Relaxed crystal structures

HfNI (R-3m), relaxed in r2SCAN:
{"group": "R-3m", "cell": {"a": 3.703, "c": 32.497}, "sites": [["Hf", "6c", 0, 0, 0.1278], ["N", "6c", 0, 0, 0.1933], ["I", "6c", 0, 0, 0.3934]]}

HfNI (Pmmn), relaxed in r2SCAN:
{"group": "Pmmn", "origin": 2, "cell": {"a": 3.711, "b": 4.106, "c": 9.745}, "sites": [["Hf", "2a", 0.25, 0.25, 0.0854], ["N", "2b", 0.25, 0.75, 0.0261], ["I", "2b", 0.25, 0.75, 0.6795]]}

HfZrI8 (P2), relaxed in r2SCAN:
{"group": "P2", "cell": {"a": 7.45, "b": 8.703, "c": 7.162, "beta": 107.99}, "sites": [["Hf", "1a", 0, 0.16, 0], ["Zr", "1b", 0, 0.8527, 0.5], ["I", "2e", 0.2259, 0.1168, 0.7446], ["I", "2e", 0.7737, 0.8996, 0.7588], ["I", "2e", 0.7519, 0.3632, 0.7749], ["I", "2e", 0.2525, 0.6496, 0.7243]]}

HfZrI8 (P2/c), relaxed in r2SCAN:
{"group": "P2/c", "cell": {"a": 14.178, "b": 8.619, "c": 7.181, "beta": 90.54}, "sites": [["Hf", "2e", 0, 0.153, 0.25], ["Zr", "2f", 0.5, 0.656, 0.25], ["I", "4g", 0.1127, 0.1095, 0.9238], ["I", "4g", 0.8763, 0.3586, 0.104], ["I", "4g", 0.6141, 0.61, 0.923], ["I", "4g", 0.3753, 0.862, 0.1018]]}

HfZrI8 (C2), relaxed in r2SCAN:
{"group": "C2", "cell": {"a": 14.178, "b": 8.616, "c": 7.184, "beta": 90.53}, "sites": [["Hf", "2a", 0, 0.153, 0], ["Zr", "2b", 0, 0.844, 0.5], ["I", "4c", 0.1133, 0.1102, 0.6752], ["I", "4c", 0.8866, 0.8907, 0.8285], ["I", "4c", 0.8768, 0.359, 0.8522], ["I", "4c", 0.1253, 0.6383, 0.646]]}

HfZrI8 (P-1), relaxed in r2SCAN:
{"group": "P-1", "cell": {"a": 14.177, "b": 11.222, "c": 11.218, "alpha": 100.39, "beta": 90.35, "gamma": 90.33}, "sites": [["Hf", "2i", 0.7499, 0.0764, 0.1734], ["Hf", "2i", 0.7502, 0.6735, 0.0765], ["Zr", "2i", 0.7501, 0.5781, 0.6721], ["Zr", "2i", 0.7498, 0.1721, 0.578], ["I", "2i", 0.8627, 0.8915, 0.0318], ["I", "2i", 0.8641, 0.3916, 0.5319], ["I", "2i", 0.6367, 0.2174, 0.3569], ["I", "2i", 0.6366, 0.7189, 0.8599], ["I", "2i", 0.6374, 0.8585, 0.218], ["I", "2i", 0.6359, 0.3585, 0.7183], ["I", "2i", 0.8633, 0.031, 0.3903], ["I", "2i", 0.8635, 0.5329, 0.8929], ["I", "2i", 0.6268, 0.1056, 0.9964], ["I", "2i", 0.6247, 0.6076, 0.4961], ["I", "2i", 0.8738, 0.2522, 0.1438], ["I", "2i", 0.8747, 0.7549, 0.6428], ["I", "2i", 0.8734, 0.6446, 0.2534], ["I", "2i", 0.8751, 0.1423, 0.754], ["I", "2i", 0.625, 0.9954, 0.607], ["I", "2i", 0.6266, 0.4977, 0.1064]]}
